Relaxed surfaces of ThBiSe2N (P4/nmm)

Miller indices refer to the conventional cell with roughly a = 4.1 Å, c = 14.0 Å. A slab's termination, or an adsorbate's site, needn't be the most stable one. Unless it was free, the lattice is the bulk crystal's, which may come from another functional.

A (001) slab (2 Bi, 2 N, 4 Se and 2 Th atoms), relaxed in r2SCAN:
10
Lattice="4.1108 0 0 0 4.1108 0 0 0 27.5102" pbc="T T F"
Se 1.028 1.028 7.805
Bi 3.083 3.083 8.333
Se 3.083 3.083 10.966
Th 1.028 1.028 12.603
N 3.083 1.028 13.755
N 1.028 3.083 13.755
Th 3.083 3.083 14.907
Se 1.028 1.028 16.544
Bi 1.028 1.028 19.177
Se 3.083 3.083 19.705
